Relaxed point defects in Cd3Zn2TeSe4 (Imm2)

Each is one defect in a periodic cell, named by the atoms that it adds and removes. Nearby atoms may have rearranged, and its site needn't be the most stable one. Unless it was free, the lattice is the bulk crystal's, which may come from another functional.

Cd in place of one Te atom (Cd16Se20Te4Zn10, charge +3, atomic moments summing to 0.5 μB), relaxed in r2SCAN+rVV10:
50
Lattice="-8.4308 0 -5.9294 -2.1077 10.7387 -2.9647 4.2154 0 -11.8589" pbc="T T T"
Zn -4.188 4.416 -17.666
Cd -4.209 8.274 -17.684
Se -2.094 4.533 -16.34
Se -2.146 8.338 -16.056
Te -2.213 0 -15.997
Se -6.271 8.353 -16.027
Cd -1.865 10.726 -15.169
Cd -2.082 2.468 -14.737
Zn -2.06 6.336 -14.654
Zn -6.348 6.34 -14.64
Se -4.203 6.205 -13.37
Se 0.027 6.198 -13.352
Se -4.16 2.39 -13.09
Se -0.041 2.377 -13.084
Te -0.226 10.733 -12.988
Cd -4.463 0.007 -12.22
Cd 4.065 0.005 -11.814
Zn -4.22 4.384 -11.686
Zn 0.063 4.386 -11.696
Cd -8.528 8.222 -11.659
Cd 0.083 8.244 -11.742
Cd -4.126 7.974 -11.512
Se -6.317 4.527 -10.389
Se -2.081 4.518 -10.413
Se 2.149 4.551 -10.394
Se -2.011 8.382 -10.102
Se -6.318 8.466 -10.14
Te -6.244 0.009 -10.044
Cd -3.543 0.012 -8.96
Cd 2.18 2.494 -8.793
Cd -6.416 2.531 -8.689
Zn -6.323 6.336 -8.73
Zn -2.089 6.347 -8.731
Cd -2.037 2.725 -8.565
Se -8.425 6.236 -7.464
Se -4.206 6.212 -7.455
Se -0.002 6.215 -7.404
Se -4.223 2.289 -7.153
Se 0.09 2.357 -7.151
Se -8.462 2.351 -7.095
Te -4.083 10.732 -7.02
Cd -0.06 0.009 -6.029
Zn -4.203 4.43 -5.761
Zn -0.005 4.386 -5.756
Cd -4.219 8.217 -5.754
Cd -4.187 0.005 -5.695
Se -2.107 4.495 -4.471
Se -2.149 8.396 -4.142
Cd -2.109 2.499 -2.771
Zn -2.11 6.345 -2.84

Zn in place of one Se atom (Cd15Se19Te5Zn11, charge +2), relaxed in r2SCAN+rVV10:
50
Lattice="-8.4308 0 -5.9294 -2.1077 10.7387 -2.9647 4.2154 0 -11.8589" pbc="T T T"
Te -4.3 10.69 -18.958
Zn -4.218 4.39 -17.646
Cd -4.146 8.267 -17.566
Se -2.113 4.558 -16.317
Se -6.331 8.245 -16.09
Se -2.07 8.37 -15.988
Cd -1.677 2.41 -14.972
Cd -2.042 10.727 -14.842
Zn -6.353 6.284 -14.655
Cd -6.293 10.364 -14.66
Zn -2.06 6.351 -14.631
Se -4.214 6.203 -13.373
Se 0.028 6.232 -13.324
Se 0.014 2.355 -13.035
Zn -5.334 2.243 -12.135
Zn 0.001 4.398 -11.711
Cd -8.452 8.312 -11.691
Cd -4.221 8.297 -11.733
Cd -0.042 8.286 -11.693
Zn -4.238 4.614 -11.58
Se -6.371 4.532 -10.355
Se -2.12 4.478 -10.383
Se 2.119 4.463 -10.368
Se -6.327 8.387 -10.152
Te -6.398 0.089 -10.122
Te -2.049 0.053 -10.076
Se -2.138 8.353 -10.126
Te 2.153 0.001 -10.033
Cd -2.242 10.698 -8.955
Cd -6.366 10.7 -8.888
Cd 2.024 2.424 -8.771
Cd -2.159 2.471 -8.683
Zn -2.128 6.35 -8.741
Zn -6.356 6.429 -8.698
Cd -6.279 2.503 -8.645
Se -8.442 6.25 -7.393
Se -4.228 6.258 -7.432
Se -0.02 6.261 -7.422
Se -8.423 2.385 -7.148
Se -4.209 2.361 -7.069
Se -0.01 2.374 -7.103
Zn -4.213 4.449 -5.79
Zn -0.072 4.444 -5.782
Cd -4.215 8.303 -5.767
Se -2.13 4.541 -4.431
Se -2.112 8.402 -4.187
Te -2.158 0.02 -4.12
Cd -2.083 2.475 -2.798
Zn -2.097 6.394 -2.807
Cd -0.032 0.03 -0.079

Zn in place of one Se atom (Cd15Se19Te5Zn11, charge +4), relaxed in r2SCAN+rVV10:
50
Lattice="-8.4308 0 -5.9294 -2.1077 10.7387 -2.9647 4.2154 0 -11.8589" pbc="T T T"
Te -4.294 10.698 -18.984
Zn -4.161 4.391 -17.655
Cd -4.129 8.289 -17.612
Se -2.085 4.565 -16.339
Se -6.296 8.224 -16.124
Se -2.058 8.353 -16.053
Cd -1.622 2.411 -15.021
Cd -1.926 10.708 -14.968
Zn -6.296 6.279 -14.694
Zn -2.021 6.369 -14.678
Cd -6.221 10.143 -14.478
Se -4.171 6.213 -13.41
Se 0.053 6.261 -13.388
Se 0.032 2.375 -13.054
Te 0.117 10.675 -13.068
Zn 0.082 4.452 -11.8
Cd -4.151 8.328 -11.782
Cd 0.003 8.264 -11.718
Cd -8.468 8.118 -11.565
Zn -4.113 4.902 -11.449
Zn -6.756 2.264 -11.324
Se -6.295 4.467 -10.439
Se -2.011 4.498 -10.385
Se 2.151 4.506 -10.43
Se -6.266 8.348 -10.202
Se -2.087 8.306 -10.167
Te -1.904 0.058 -10.12
Te -6.327 0.116 -10.013
Cd 1.681 2.367 -9.142
Cd -2.252 10.518 -8.877
Cd -6.352 10.621 -8.857
Cd -2.357 2.438 -8.838
Zn -2.11 6.354 -8.748
Zn -6.325 6.555 -8.58
Cd -6.176 2.613 -8.389
Se -4.193 6.23 -7.453
Se 0.021 6.288 -7.487
Se -8.414 6.247 -7.414
Se -8.441 2.423 -7.191
Se 0.009 2.305 -7.111
Se -4.079 2.342 -6.946
Cd -8.392 0.084 -6.066
Zn -0.182 4.516 -5.895
Cd -4.194 8.28 -5.791
Zn -4.184 4.487 -5.75
Se -2.098 4.579 -4.436
Se -2.122 8.433 -4.186
Te -2.136 0.02 -4.098
Cd -2.103 2.503 -2.834
Zn -2.063 6.429 -2.812

Zn in place of one Se atom (Cd15Se19Te5Zn11, charge -2), relaxed in r2SCAN+rVV10:
50
Lattice="-8.4308 0 -5.9294 -2.1077 10.7387 -2.9647 4.2154 0 -11.8589" pbc="T T T"
Te -4.119 10.639 -19.121
Zn -4.259 4.36 -17.625
Cd -4.267 8.276 -17.633
Se -2.204 4.388 -16.244
Se -6.366 8.222 -16.047
Se -2.183 8.417 -15.994
Cd -5.696 10.634 -15.25
Cd 2.056 10.701 -14.811
Cd -5.672 2.633 -14.673
Zn -6.373 6.227 -14.665
Zn -2.209 6.302 -14.722
Cd -2.927 2.034 -14.552
Se -0.089 6.246 -13.383
Se -4.274 6.228 -13.293
Se -0.373 2.344 -13.17
Te -4.182 10.698 -12.801
Zn -4.358 2.261 -12.339
Cd -0.086 0.092 -11.789
Zn -0.153 4.347 -11.774
Cd -0.041 8.324 -11.731
Cd -8.432 8.456 -11.73
Zn -4.413 4.424 -11.558
Cd -4.169 8.226 -11.577
Se 1.978 4.492 -10.501
Te -6.003 0.043 -10.264
Se -2.151 4.585 -10.3
Se -6.492 4.604 -10.193
Se -6.341 8.402 -10.076
Te 2.067 0.057 -10.048
Se -2.062 8.417 -10.001
Cd -6.364 2.368 -8.758
Cd -1.96 2.509 -8.666
Zn -2.078 6.391 -8.655
Zn -6.408 6.444 -8.628
Se -8.528 6.219 -7.391
Se -4.255 6.274 -7.357
Se -0.003 6.26 -7.314
Se -8.508 2.323 -7.166
Se -4.198 2.437 -7.186
Se 0.277 2.446 -7.238
Cd -4.069 0.08 -6.029
Cd 0.177 0.135 -5.942
Zn -0.046 4.349 -5.735
Zn -4.353 4.406 -5.721
Cd -4.308 8.363 -5.749
Se -2.192 4.452 -4.424
Te -1.994 0.058 -4.169
Se -2.141 8.368 -4.229
Zn -2.179 6.346 -2.844
Cd -2.331 2.432 -2.68

Zn in place of one Se atom (Cd15Se19Te5Zn11, charge -4), relaxed in r2SCAN+rVV10:
50
Lattice="-8.4308 0 -5.9294 -2.1077 10.7387 -2.9647 4.2154 0 -11.8589" pbc="T T T"
Cd -6.297 10.731 -20.704
Zn -4.218 4.389 -17.651
Cd -4.252 8.343 -17.729
Se -2.074 4.559 -16.41
Se -6.349 8.086 -16.135
Se -2.138 8.43 -16.12
Te -2.145 0.146 -15.877
Cd -6.644 10.537 -15.282
Zn -2.153 6.385 -14.772
Zn -6.273 6.132 -14.672
Cd -5.681 2.221 -14.568
Cd -2.858 2.76 -14.468
Se -0.051 6.185 -13.411
Se -4.17 6.357 -13.324
Se -0.262 2.424 -13.224
Te -0.177 10.677 -13.218
Te -8.411 10.636 -12.891
Zn -4.287 2.219 -12.379
Cd -0.23 0.105 -11.991
Zn -3.907 4.394 -11.786
Cd -0.021 8.279 -11.807
Zn 0.05 4.333 -11.733
Cd -4.11 8.464 -11.67
Cd -8.396 8.231 -11.544
Se 2.116 4.335 -10.416
Se -6.261 4.508 -10.378
Te -2.337 0.004 -10.207
Se -1.918 4.625 -10.249
Se -6.245 8.357 -10.04
Se -2.014 8.47 -10.049
Cd -1.972 2.392 -8.756
Cd -6.258 2.444 -8.746
Zn -6.32 6.291 -8.743
Zn -1.969 6.456 -8.672
Se -8.462 6.229 -7.452
Se -4.146 6.29 -7.427
Se 0.221 2.365 -7.279
Se 0.094 6.218 -7.313
Se -8.393 2.342 -7.158
Se -4.132 2.38 -7.164
Cd -4.364 0.023 -5.926
Cd 0.123 0.14 -5.9
Zn 0.075 4.274 -5.76
Zn -4.17 4.412 -5.816
Cd -4.214 8.377 -5.805
Se -2.073 4.42 -4.46
Te -2.115 0.064 -4.216
Se -2.149 8.341 -4.141
Zn -2.155 6.281 -2.844
Cd -2.204 2.421 -2.65

Zn in place of one Se atom (Cd15Se19Te5Zn11, charge +3, atomic moments summing to 0.5 μB), relaxed in r2SCAN+rVV10:
50
Lattice="-8.4308 0 -5.9294 -2.1077 10.7387 -2.9647 4.2154 0 -11.8589" pbc="T T T"
Te -4.307 10.691 -18.961
Zn -4.211 4.389 -17.654
Cd -4.116 8.264 -17.593
Se -2.11 4.565 -16.335
Se -6.305 8.211 -16.12
Se -2.058 8.367 -16.001
Cd -1.657 2.417 -15
Cd -1.993 10.733 -14.888
Zn -6.332 6.269 -14.673
Zn -2.031 6.355 -14.647
Cd -6.237 10.234 -14.584
Se -4.192 6.197 -13.394
Se 0.052 6.243 -13.349
Se 0.016 2.367 -13.049
Te 0.07 10.725 -13.01
Zn -6.09 2.29 -11.889
Cd -4.186 8.294 -11.756
Zn 0.052 4.415 -11.744
Cd -8.449 8.283 -11.679
Cd -0.022 8.283 -11.708
Zn -4.176 4.798 -11.483
Se 2.134 4.45 -10.372
Se -6.336 4.465 -10.404
Se -2.062 4.487 -10.383
Te -6.37 0.162 -10.159
Se -6.304 8.377 -10.19
Te -1.988 0.043 -10.081
Se -2.115 8.331 -10.14
Cd -2.295 10.627 -8.94
Cd -6.361 10.662 -8.863
Cd 2.015 2.399 -8.807
Cd -2.224 2.457 -8.747
Zn -2.117 6.349 -8.742
Zn -6.332 6.48 -8.672
Cd -6.249 2.527 -8.524
Se -8.415 6.24 -7.419
Se -4.214 6.238 -7.449
Se -0.001 6.276 -7.441
Se -8.438 2.386 -7.154
Se -0.03 2.362 -7.076
Se -4.154 2.344 -7.02
Zn -4.21 4.456 -5.776
Zn -0.129 4.495 -5.799
Cd -4.211 8.275 -5.774
Se -2.131 4.561 -4.425
Se -2.102 8.42 -4.21
Te -2.155 0.01 -4.091
Cd -2.09 2.489 -2.81
Zn -2.072 6.42 -2.814
Cd -0.017 0.036 -0.088

Zn in place of one Se atom (Cd15Se19Te5Zn11, charge -1, atomic moments summing to 0.5 μB), relaxed in r2SCAN+rVV10:
50
Lattice="-8.4308 0 -5.9294 -2.1077 10.7387 -2.9647 4.2154 0 -11.8589" pbc="T T T"
Te -4.122 10.669 -19.1
Cd -4.2 8.275 -17.654
Zn -4.22 4.322 -17.588
Se -2.231 4.276 -16.121
Se -6.339 8.173 -16.098
Se -2.141 8.375 -15.976
Cd -5.701 10.59 -15.373
Zn -6.366 6.219 -14.651
Zn -2.168 6.27 -14.68
Cd -5.942 2.521 -14.515
Cd -2.78 1.949 -14.322
Se -0.036 6.222 -13.356
Se -4.27 6.25 -13.297
Se -0.259 2.335 -13.118
Te -4.2 10.736 -12.935
Zn -4.494 2.254 -12.263
Cd 0.012 0.055 -11.792
Cd -8.358 8.534 -11.842
Zn -0.072 4.334 -11.718
Cd -0.063 8.288 -11.709
Zn -4.405 4.48 -11.585
Cd -4.208 8.297 -11.626
Te -5.977 0.187 -10.416
Se 2.051 4.413 -10.407
Se -2.151 4.598 -10.345
Se -6.499 4.654 -10.243
Se -6.355 8.449 -10.102
Te 2.138 0.035 -10.018
Se -2.112 8.429 -10.034
Cd -6.387 2.443 -8.784
Cd -2.063 2.519 -8.726
Zn -2.143 6.397 -8.677
Zn -6.423 6.477 -8.647
Se -8.511 6.188 -7.368
Se -0.033 6.304 -7.361
Se -4.298 6.249 -7.346
Se -8.489 2.318 -7.17
Se -4.242 2.433 -7.193
Se 0.103 2.457 -7.205
Cd -4.076 0.099 -6.012
Cd 0.105 0.12 -5.949
Zn -4.388 4.367 -5.684
Zn -0.083 4.425 -5.747
Cd -4.265 8.332 -5.73
Se -2.211 4.481 -4.43
Se -2.054 8.387 -4.279
Te -2.008 0.035 -4.144
Cd -2.12 10.696 -2.983
Zn -2.142 6.375 -2.849
Cd -2.275 2.446 -2.719

Zn in place of one Se atom (Cd15Se19Te5Zn11, charge -3, atomic moments summing to 0.5 μB), relaxed in r2SCAN+rVV10:
50
Lattice="-8.4308 0 -5.9294 -2.1077 10.7387 -2.9647 4.2154 0 -11.8589" pbc="T T T"
Cd -4.281 8.347 -17.684
Zn -4.272 4.386 -17.617
Se -2.105 4.591 -16.399
Se -6.389 8.092 -16.104
Se -2.179 8.436 -16.06
Te -2.158 0.118 -15.91
Cd -6.818 10.554 -15.309
Cd 2.091 10.726 -14.776
Zn -2.176 6.383 -14.715
Zn -6.294 6.135 -14.642
Cd -5.608 2.101 -14.501
Cd -2.838 2.74 -14.533
Se -0.058 6.172 -13.376
Se -4.198 6.327 -13.269
Se -0.288 2.437 -13.2
Te -0.2 10.678 -13.197
Te -8.462 10.649 -12.864
Zn -4.16 2.216 -12.304
Cd -0.272 0.122 -11.95
Cd -0.057 8.272 -11.786
Zn 0.041 4.333 -11.678
Zn -4.032 4.415 -11.658
Cd -4.169 8.502 -11.707
Cd -8.42 8.241 -11.53
Se 2.103 4.29 -10.327
Se -6.325 4.551 -10.318
Te -2.421 0.068 -10.224
Se -1.953 4.626 -10.224
Se -2.076 8.486 -10.059
Se -6.267 8.398 -10.03
Cd -1.956 2.405 -8.729
Cd -6.287 2.452 -8.726
Zn -6.352 6.354 -8.697
Zn -2.008 6.475 -8.671
Se -8.491 6.235 -7.412
Se -4.175 6.294 -7.4
Se 0.248 2.366 -7.254
Se 0.058 6.237 -7.306
Se -4.144 2.388 -7.157
Se -8.436 2.349 -7.143
Cd -4.325 0.048 -5.899
Cd 0.075 0.136 -5.88
Zn 0.04 4.292 -5.761
Zn -4.196 4.411 -5.794
Cd -4.264 8.362 -5.756
Se -2.098 4.426 -4.443
Te -2.126 0.055 -4.163
Se -2.173 8.338 -4.13
Zn -2.165 6.286 -2.824
Cd -2.235 2.432 -2.652

Zn in place of one Te atom (Cd15Se20Te4Zn11, charge +4), relaxed in r2SCAN+rVV10:
50
Lattice="-8.4308 0 -5.9294 -2.1077 10.7387 -2.9647 4.2154 0 -11.8589" pbc="T T T"
Te -4.346 10.733 -18.99
Zn -4.152 4.419 -17.687
Cd -4.18 8.277 -17.702
Se -2.063 4.52 -16.363
Se -6.246 8.32 -16.066
Se -2.115 8.325 -16.089
Cd -6.529 10.724 -15.291
Cd -1.806 10.716 -15.223
Cd -2.037 2.459 -14.756
Zn -6.303 6.318 -14.675
Zn -2.024 6.328 -14.685
Se -4.164 6.184 -13.415
Se 0.058 6.181 -13.394
Se -4.128 2.381 -13.137
Se -0.011 2.375 -13.099
Te -0.189 10.725 -13.028
Cd 4.072 0.002 -11.887
Cd 0.129 8.231 -11.8
Zn -4.178 4.358 -11.743
Zn 0.094 4.387 -11.719
Cd -8.529 8.203 -11.734
Cd -4.096 7.863 -11.493
Se -2.056 4.541 -10.456
Se 2.185 4.548 -10.438
Se -6.276 4.585 -10.449
Te -6.194 0.021 -10.152
Se -6.262 8.575 -10.191
Se -1.971 8.402 -10.147
Cd 2.231 2.489 -8.856
Cd -6.415 2.578 -8.785
Zn -2.03 6.375 -8.785
Zn -6.304 6.237 -8.668
Cd -1.993 2.89 -8.499
Cd -6.16 10.734 -8.365
Zn -4.509 0.016 -8.245
Se -8.4 6.24 -7.481
Se -4.156 6.194 -7.494
Se 0.038 6.202 -7.451
Se -4.165 2.184 -7.212
Se 0.152 2.357 -7.184
Se -8.39 2.365 -7.124
Te -3.896 10.732 -6.905
Cd -0.171 0.019 -6.135
Zn 0.031 4.383 -5.8
Zn -4.185 4.517 -5.713
Cd -4.181 8.169 -5.746
Se -2.066 4.48 -4.511
Se -2.091 8.375 -4.165
Zn -2.08 6.33 -2.865
Cd -2.073 2.548 -2.743

Zn in place of one Te atom (Cd15Se20Te4Zn11, charge -2), relaxed in r2SCAN+rVV10:
50
Lattice="-8.4308 0 -5.9294 -2.1077 10.7387 -2.9647 4.2154 0 -11.8589" pbc="T T T"
Te -4.303 10.717 -19
Zn -4.262 4.333 -17.633
Cd -4.238 8.252 -17.608
Se -2.146 4.487 -16.312
Se -2.099 8.343 -16.075
Se -6.378 8.366 -16.08
Cd -2.867 10.71 -14.895
Zn -6.325 6.348 -14.707
Zn -2.171 6.344 -14.693
Cd 1.859 10.73 -14.726
Cd -2.142 2.446 -14.636
Se -0.024 6.315 -13.366
Se -4.245 6.19 -13.349
Te -7.968 10.731 -13.166
Te -0.474 10.736 -13.188
Se -4.309 2.359 -13.137
Se -0.014 2.397 -13.086
Zn -4.299 10.737 -12.594
Cd -3.501 0.033 -11.993
Zn -0.038 4.443 -11.767
Cd -4.156 8.41 -11.827
Zn -4.209 4.362 -11.727
Cd -8.316 8.383 -11.663
Cd -0.091 8.388 -11.677
Se 2.056 4.467 -10.391
Se -2.105 4.632 -10.402
Se -6.277 4.432 -10.299
Se -6.263 8.306 -10.019
Se -2.109 8.412 -9.99
Cd -2.183 2.369 -8.974
Cd -6.29 10.707 -8.886
Cd -6.233 2.314 -8.672
Cd 1.972 2.373 -8.739
Zn -6.317 6.302 -8.686
Zn -2.042 6.39 -8.682
Se -8.454 6.186 -7.398
Se -4.183 6.222 -7.37
Se 0.052 6.245 -7.332
Se -8.418 2.302 -7.147
Se -0.086 2.381 -7.105
Se -4.169 2.372 -7.048
Cd 0.252 0.055 -5.879
Cd -4.194 8.312 -5.751
Zn -4.223 4.384 -5.732
Zn 0.07 4.36 -5.736
Se -2.084 4.519 -4.421
Te -1.988 0.011 -4.16
Se -2.059 8.418 -4.185
Cd -2.125 2.443 -2.779
Zn -2.12 6.383 -2.818

Zn in place of one Te atom (Cd15Se20Te4Zn11, charge +3, atomic moments summing to 0.5 μB), loosely relaxed in r2SCAN+rVV10:
50
Lattice="-8.4308 0 -5.9294 -2.1077 10.7387 -2.9647 4.2154 0 -11.8589" pbc="T T T"
Te -4.318 10.737 -18.964
Zn -4.175 4.423 -17.679
Cd -4.186 8.265 -17.7
Se -2.078 4.539 -16.358
Se -2.122 8.335 -16.076
Se -6.25 8.346 -16.048
Cd -1.824 10.729 -15.21
Cd -2.061 2.476 -14.754
Zn -6.319 6.336 -14.652
Zn -2.052 6.337 -14.668
Se -4.182 6.226 -13.362
Se 0.041 6.195 -13.371
Se -4.148 2.401 -13.121
Se -0.019 2.386 -13.1
Te -0.204 10.73 -13.012
Cd -4.435 0.01 -12.28
Cd 4.085 0.008 -11.842
Cd 0.101 8.242 -11.761
Zn -4.204 4.382 -11.699
Zn 0.062 4.391 -11.699
Cd -8.513 8.216 -11.69
Cd -4.095 8.014 -11.511
Se -6.307 4.549 -10.414
Se -2.074 4.46 -10.401
Se 2.162 4.551 -10.41
Se -6.293 8.52 -10.178
Se -1.973 8.382 -10.096
Te -6.106 0.015 -10.034
Cd 2.18 2.494 -8.809
Zn -2.057 6.32 -8.761
Zn -6.303 6.36 -8.755
Zn -3.739 0.043 -8.715
Cd -6.404 2.553 -8.72
Cd -2.044 2.572 -8.615
Se -8.403 6.237 -7.49
Se -4.183 6.204 -7.484
Se 0.023 6.209 -7.425
Se -4.225 2.274 -7.158
Se 0.096 2.328 -7.166
Se -8.44 2.36 -7.116
Te -4.029 10.727 -7.011
Cd 0.003 0.001 -5.991
Zn -4.187 4.435 -5.773
Zn 0.011 4.371 -5.795
Cd -4.194 8.199 -5.772
Cd -4.148 0.016 -5.658
Se -2.084 4.494 -4.497
Se -2.123 8.394 -4.162
Zn -2.091 6.34 -2.861
Cd -2.088 2.51 -2.788

One Zn vacancy (Cd30Se40Te10Zn19, charge -2), relaxed in r2SCAN+rVV10:
99
Lattice="2.1077 -10.7387 8.8942 8.4308 0 -11.8589 6.3231 10.7387 8.8942" pbc="T T T"
Se 8.421 -2.369 -7.15
Se 8.442 2.361 -7.208
Cd 8.458 0.018 -5.995
Zn 8.551 -4.384 -5.744
Se 10.534 4.486 -4.469
Se 10.544 -4.677 -4.411
Te 6.34 -0.018 -4.179
Te 10.526 -0.062 -4.13
Cd 10.536 -2.613 -2.864
Cd 6.344 -2.477 -2.816
Cd 6.305 2.429 -2.825
Cd 10.548 2.409 -2.834
Zn 10.548 6.335 -2.83
Se 8.436 -6.222 -1.558
Se 8.43 6.228 -1.505
Se 12.646 6.227 -1.48
Se 4.225 -2.365 -1.225
Se 8.447 -2.393 -1.228
Se 12.628 -2.386 -1.227
Se 4.217 2.376 -1.234
Se 8.435 2.355 -1.245
Se 12.646 2.355 -1.223
Cd 8.437 -0.026 -0.071
Cd 12.651 -0.027 -0.052
Cd 4.181 0.019 -0.044
Cd 8.424 -8.221 0.078
Zn 8.38 -4.483 0.09
Zn 12.708 -4.485 0.08
Zn 8.453 4.372 0.135
Zn 4.193 -4.389 0.151
Zn 12.677 4.376 0.169
Cd 12.646 8.313 0.152
Se 10.547 -4.523 1.424
Se 6.292 -4.506 1.49
Se 6.367 4.495 1.472
Se 10.552 4.498 1.479
Se 14.762 4.479 1.501
Se 6.346 -8.389 1.737
Te 6.328 -0.004 1.737
Se 10.528 8.366 1.743
Te 2.077 0.003 1.76
Te 10.536 -0.015 1.754
Te 14.733 0.03 1.781
Cd 2.13 2.515 3.036
Zn 6.287 -6.368 3.112
Zn 10.534 -6.359 3.054
Cd 10.553 -2.485 3.084
Cd 2.104 -2.422 3.13
Cd 6.315 -2.436 3.118
Cd 14.772 -2.419 3.126
Cd 6.311 2.431 3.117
Cd 10.565 2.427 3.127
Zn 6.339 6.334 3.112
Zn 10.568 6.348 3.13
Cd 14.888 2.454 3.243
Se 8.431 -6.245 4.416
Se 8.443 6.238 4.449
Se 12.668 6.211 4.429
Se 4.214 -6.26 4.469
Se 4.247 6.245 4.459
Se 4.22 -2.366 4.71
Se 8.446 -2.37 4.687
Se 12.647 -2.369 4.705
Se 4.204 2.352 4.706
Se 8.431 2.359 4.698
Se 12.656 2.374 4.709
Cd 4.189 -0.007 5.909
Cd 8.434 -0.007 5.888
Cd 12.684 0.014 5.896
Zn 4.104 -4.382 6.115
Zn 8.4 -4.398 6.062
Zn 4.22 4.378 6.067
Zn 8.418 4.381 6.077
Zn 12.669 4.388 6.144
Cd 8.431 8.313 6.091
Cd 4.089 -8.283 6.207
Se 6.315 -4.527 7.386
Se 6.319 4.489 7.417
Se 10.502 4.497 7.414
Te 6.326 -0.017 7.695
Te 10.55 -0.004 7.686
Te 14.792 0.005 7.693
Se 6.332 8.374 7.694
Se 2.112 -8.236 7.865
Cd 6.298 -2.483 9.045
Cd 10.528 -2.449 9.045
Zn 6.326 6.348 9.049
Zn 6.301 -6.353 9.101
Cd 6.338 2.421 9.065
Cd 10.554 2.438 9.064
Se 4.216 -6.224 10.295
Se 8.422 6.231 10.393
Se 8.421 -2.371 10.636
Se 8.442 2.354 10.652
Cd 12.648 -0.005 11.831
Cd 8.434 -0.015 11.856
Zn 8.439 4.38 12.043
Te 10.559 0.029 13.647
Cd 8.434 0.079 17.657
